Relaxed crystal structures

CaNiIn4 (Pmma), relaxed in r2SCAN:
{"group": "Pmma", "cell": {"a": 8.449, "b": 4.27, "c": 7.474}, "sites": [["Ca", "2e", 0.25, 0, 0.3989], ["Ni", "2e", 0.25, 0, 0.8101], ["In", "2a", 0, 0, 0], ["In", "2f", 0.25, 0.5, 0.0679], ["In", "4j", 0.0696, 0.5, 0.6889]]}

SrNiIn4 (Pmma), relaxed in r2SCAN:
{"group": "Pmma", "cell": {"a": 8.493, "b": 4.304, "c": 7.833}, "sites": [["Sr", "2e", 0.25, 0, 0.4013], ["Ni", "2e", 0.25, 0, 0.8224], ["In", "2a", 0, 0, 0], ["In", "2f", 0.25, 0.5, 0.0632], ["In", "4j", 0.0701, 0.5, 0.7021]]}
